Relaxed surfaces of LaN (Fm-3m)

Miller indices refer to the conventional cell with roughly a = 5.3 Å. A slab's termination, or an adsorbate's site, needn't be the most stable one. Unless it was free, the lattice is the bulk crystal's, which may come from another functional.

A (511) slab (30 La and 30 N atoms), relaxed in r2SCAN with the first 26 atoms held:
60
Lattice="7.5025 0 0 -1.8756 9.7461 0 0 0 30.9545" pbc="T T F"
N 0 6.497 12.414
N 3.751 6.497 12.414
La 1.876 8.302 12.925
La 5.627 8.302 12.925
N 1.876 0.361 13.435
N 5.627 0.361 13.435
La 0 2.166 13.946
La 3.751 2.166 13.946
N 1.876 3.971 14.456
N 5.627 3.971 14.456
La 0 5.775 14.967
La 3.751 5.775 14.967
N 1.876 7.58 15.477
N 5.627 7.58 15.477
La 0 9.385 15.988
La 3.751 9.385 15.988
N 0 1.444 16.498
N 3.751 1.444 16.498
La 1.876 3.249 17.009
La 5.627 3.249 17.009
N 0 5.054 17.519
N 3.751 5.054 17.519
La 1.876 6.858 18.03
La 5.627 6.858 18.03
N 0 8.663 18.54
N 3.751 8.663 18.54
La -0.044 0.526 7.875
N 1.516 2.001 8.562
N 5.868 2.016 8.599
La 3.841 3.448 8.854
La 0.01 3.792 8.96
N 5.389 5.302 9.572
N 1.812 5.553 9.634
La 3.722 7.071 9.884
La 0.1 7.23 9.959
N 5.574 9.162 9.981
N 1.758 8.839 10.593
La 5.599 1.015 10.82
La 1.907 1.058 10.794
N 3.75 2.808 11.163
N 0.012 2.963 11.441
La 1.891 4.652 11.911
La 5.632 4.654 11.904
La 3.736 0.763 19.043
La -0.005 0.761 19.051
N 5.615 2.452 19.513
N 1.877 2.607 19.791
La 0.028 4.399 20.134
La 3.72 4.357 20.161
N 1.993 6.322 20.362
N 5.68 5.999 20.973
La 3.652 7.931 20.996
La 0.03 8.089 21.071
N 1.939 9.608 21.32
N 0.238 0.113 21.382
La 5.617 1.622 21.995
La 1.786 1.967 22.1
N -0.241 3.398 22.355
N 4.111 3.413 22.393
La 5.671 4.888 23.079

A (310) slab (15 La and 15 N atoms), relaxed in r2SCAN with the first 10 atoms held:
30
Lattice="5.3051 0 0 0 8.3881 0 0 0 27.3833" pbc="T T F"
N 0 4.194 12.014
La 2.653 4.194 12.014
La 0 6.71 12.853
N 2.653 6.71 12.853
N 0 0.839 13.692
La 2.653 0.839 13.692
La 0 3.355 14.53
N 2.653 3.355 14.53
N 0 5.872 15.369
La 2.653 5.872 15.369
La 0 0.242 7.879
N 2.653 0.326 8.088
La 2.653 2.549 8.735
N 0 2.414 8.872
La 0 4.923 9.574
N 2.653 4.942 9.74
N 0 7.508 9.969
La 2.653 7.489 10.137
La 0 1.627 11.199
N 2.653 1.701 11.162
La 0 0.05 16.185
N 2.653 8.365 16.221
La 2.653 2.577 17.247
N 0 2.558 17.414
N 2.653 5.124 17.644
La 0 5.143 17.809
N 0 7.652 18.511
La 2.653 7.516 18.648
N 2.653 1.352 19.296
La 0 1.435 19.505

A (311) slab (20 La and 20 N atoms), relaxed in r2SCAN with the first 18 atoms held:
40
Lattice="6.4974 0 0 2.1658 7.1831 0 0 0 31.6355" pbc="T T F"
La 4.332 0.653 12.619
La 5.414 4.245 12.619
N 6.497 1.959 13.418
N 7.58 5.551 13.418
La 2.166 3.265 14.218
La 3.249 6.857 14.218
N 3.249 0.98 15.018
N 4.332 4.571 15.018
La 5.414 2.286 15.818
La 6.497 5.877 15.818
N 0 0 16.618
N 1.083 3.592 16.618
La 2.166 1.306 17.417
La 3.249 4.898 17.417
N 4.332 2.612 18.217
N 5.414 6.204 18.217
La 5.414 0.327 19.017
La 6.497 3.918 19.017
La 2.7 7.056 7.947
N 2.265 0.97 8.86
N 3.518 5.117 8.909
La 4.236 2.761 9.373
La 5.576 6.17 9.581
N 5.731 0.24 9.865
N 6.313 3.849 10.429
La 1.058 1.707 10.904
La 2.191 5.208 10.964
N 3.298 2.929 11.568
N 4.474 6.539 11.912
N 0.941 1.624 19.723
N 2.117 5.234 20.067
La 3.224 2.955 20.672
La 4.357 6.456 20.732
N 5.599 4.314 21.207
N 4.015 0.74 21.771
La 6.336 1.993 22.054
La 7.676 5.401 22.262
N 1.896 3.046 22.726
N 0.984 0.009 22.776
La 2.714 1.107 23.688
